Relaxed crystal structures

NaLi2BN2 (I4/mmm), relaxed in HSE06:
{"group": "I4/mmm", "cell": {"a": 3.626, "c": 9.498}, "sites": [["Na", "2a", 0, 0, 0], ["Li", "4d", 0, 0.5, 0.25], ["B", "2b", 0, 0, 0.5], ["N", "4e", 0, 0, 0.3597]]}

Na2CuBN2 (I4/mmm), relaxed in HSE06:
{"group": "I4/mmm", "cell": {"a": 5.119, "c": 6.28}, "sites": [["Cu", "2a", 0, 0, 0], ["Na", "4d", 0, 0.5, 0.25], ["B", "2b", 0, 0, 0.5], ["N", "4e", 0, 0, 0.2885]]}

Li2CuBN2 (P42/mnm), relaxed in HSE06:
{"group": "P4_2/mnm", "cell": {"a": 4.506, "c": 5.751}, "sites": [["Cu", "2b", 0, 0, 0.5], ["Li", "4d", 0, 0.5, 0.25], ["B", "2a", 0, 0, 0], ["N", "4f", 0.2092, 0.2092, 0]]}

Li2CuBN2 (I4/mmm), relaxed in HSE06:
{"group": "I4/mmm", "cell": {"a": 4.451, "c": 6.301}, "sites": [["Cu", "2a", 0, 0, 0], ["Li", "4d", 0, 0.5, 0.25], ["B", "2b", 0, 0, 0.5], ["N", "4e", 0, 0, 0.2896]]}

KZnBN2 (P4/mmm), relaxed in HSE06:
{"group": "P4/mmm", "cell": {"a": 4.234, "c": 6.124}, "sites": [["Zn", "1a", 0, 0, 0], ["K", "1d", 0.5, 0.5, 0.5], ["B", "1b", 0, 0, 0.5], ["N", "2g", 0, 0, 0.2866]]}

Na2LiBN2 (I4/mmm), relaxed in HSE06:
{"group": "I4/mmm", "cell": {"a": 5.011, "c": 6.399}, "sites": [["Li", "2a", 0, 0, 0], ["Na", "4d", 0, 0.5, 0.25], ["B", "2b", 0, 0, 0.5], ["N", "4e", 0, 0, 0.2905]]}

Na2CuBN2 (P-3m1), relaxed in HSE06:
{"group": "P-3m1", "cell": {"a": 4.281, "c": 6.248}, "sites": [["Cu", "1a", 0, 0, 0], ["B", "1b", 0, 0, 0.5], ["N", "2c", 0, 0, 0.2882], ["Na", "2d", "1/3", "2/3", 0.2688]]}

Li4BN2(N3) (Cmmm), relaxed in HSE06:
{"group": "Cmmm", "cell": {"a": 5.302, "b": 8.839, "c": 5.324}, "sites": [["B", "2a", 0, 0, 0], ["N", "4i", 0, 0.1511, 0], ["N", "2c", 0.5, 0, 0.5], ["N", "4j", 0, 0.3683, 0.5], ["Li", "8m", 0.25, 0.25, 0.2154]]}

Sr2BN2(N3) (C2/m), relaxed in HSE06:
{"group": "C2/m", "cell": {"a": 10.538, "b": 4.068, "c": 7.019, "beta": 103.32}, "sites": [["B", "2a", 0, 0, 0], ["N", "4i", 0.1303, 0, 0.0422], ["N", "2d", 0, 0.5, 0.5], ["N", "4i", 0.6136, 0, 0.5313], ["Sr", "4i", 0.7359, 0, 0.2102]]}

Li4BN2(N3) (C2/m), relaxed in HSE06:
{"group": "C2/m", "cell": {"a": 10.537, "b": 3.253, "c": 6.562, "beta": 107.44}, "sites": [["B", "2a", 0, 0, 0], ["N", "4i", 0.1331, 0, 0.0572], ["N", "2d", 0, 0.5, 0.5], ["N", "4i", 0.6157, 0, 0.5427], ["Li", "4i", 0.6718, 0, 0.8948], ["Li", "4i", 0.6758, 0, 0.2647]]}

Li4BN2(N3) (C2/m), relaxed in r2SCAN:
{"group": "C2/m", "cell": {"a": 10.528, "b": 3.245, "c": 6.547, "beta": 107.87}, "sites": [["B", "2a", 0, 0, 0], ["N", "4i", 0.1337, 0, 0.0569], ["N", "2d", 0, 0.5, 0.5], ["N", "4i", 0.6168, 0, 0.543], ["Li", "4i", 0.6702, 0, 0.8939], ["Li", "4i", 0.6787, 0, 0.2666]]}
